Relaxed structures: GaAs0.25Sb0.75/Al0.4375Ga0.5625As0.4375Sb0.5625 on InP(001)

Each layer is strained to the substrate's lattice, and an alloy is one quasirandom cell.

A superlattice of the two layers (Al9As16Ga39Sb32), relaxed in r2SCAN:
96
Lattice="8.3226 0 0 0 8.3226 0 0 0 36.1518" pbc="T T T"
Ga 0.001 4.067 0.597
Ga 4.164 4.138 0.72
Ga 0.075 0.066 0.774
Ga 4.061 0.036 0.905
Sb 2.04 4.143 2.23
Sb 6.285 4.124 2.24
As 2.027 0.041 2.298
Sb 6.272 0.032 2.309
Ga 2.044 6.333 3.701
Ga 1.989 2.018 3.788
Ga 6.265 6.226 3.788
Ga 6.345 2.092 3.887
As 0.025 2.073 5.306
Sb 4.146 2.074 5.297
Sb 0.016 6.249 5.348
Sb 4.137 6.25 5.3
Ga 0.001 0.119 6.803
Ga 0.014 4.042 6.793
Ga 4.163 0.017 6.874
Ga 4.144 4.145 6.862
Sb 2.066 0.055 8.408
Sb 6.259 0.059 8.41
Sb 2.063 4.103 8.409
Sb 6.255 4.11 8.409
Ga 2.069 6.237 9.873
Ga 6.258 6.256 9.899
Ga 2.083 2.083 10.068
Ga 6.239 2.072 10.089
As 0.017 2.07 11.461
As 4.143 2.071 11.458
Sb 0.019 6.249 11.452
Sb 4.146 6.248 11.452
Ga 0.086 0.092 12.937
Ga 4.159 4.045 12.913
Ga 0.005 4.064 12.893
Ga 4.066 0.114 12.952
As 2.066 0.067 14.414
Sb 6.247 0.052 14.414
Sb 2.07 4.122 14.477
Sb 6.256 4.104 14.478
Ga 2.089 6.379 15.848
Ga 6.223 6.273 15.933
Ga 2.001 1.967 15.995
Ga 6.344 2.038 16.079
Sb 0.016 6.292 17.441
As 0.026 1.998 17.493
Sb 4.155 2.024 17.506
Sb 4.138 6.303 17.502
Al 0.011 4.049 18.833
Ga 8.321 0.064 19.045
Ga 4.147 4.148 18.978
Ga 4.168 0.023 19.167
As 2.047 0.042 20.482
As 6.279 0.033 20.497
Sb 2.037 4.136 20.478
Sb 6.277 4.141 20.485
Al 2.045 6.359 21.886
Ga 6.267 6.359 21.929
Ga 2.013 1.993 21.988
Ga 6.319 1.975 22.016
As 0.023 2.013 23.445
Sb 4.148 2.033 23.512
Sb 0.01 6.278 23.517
Sb 4.141 6.294 23.473
Al 0.008 4.01 24.878
Al 0.097 0.124 25.019
Ga 4.164 4.171 25.007
Ga 4.057 8.318 25.132
As 2.037 0.045 26.548
Sb 6.264 0.029 26.531
Sb 2.048 4.134 26.538
Sb 6.283 4.121 26.539
Al 1.969 6.363 27.977
Al 2.08 1.976 28.085
Al 6.369 6.257 28.077
Ga 6.231 2.052 28.15
As 0.009 2.038 29.48
As 4.146 2.025 29.492
As 0.034 6.301 29.499
Sb 4.146 6.276 29.498
Al 0.014 4.16 30.76
Ga 4.149 4.037 30.886
Ga 8.32 0.023 30.953
Ga 4.169 0.103 31.037
As 6.271 0.043 32.384
As 2.055 0.055 32.37
Sb 2.047 4.125 32.397
Sb 6.274 4.136 32.399
Al 2.098 6.37 33.773
Ga 6.228 6.368 33.819
Ga 1.971 1.981 33.903
Ga 6.355 1.969 33.919
Sb 0.015 6.291 35.349
As 0.016 2.006 35.394
Sb 4.149 2.017 35.371
Sb 4.147 6.314 35.415
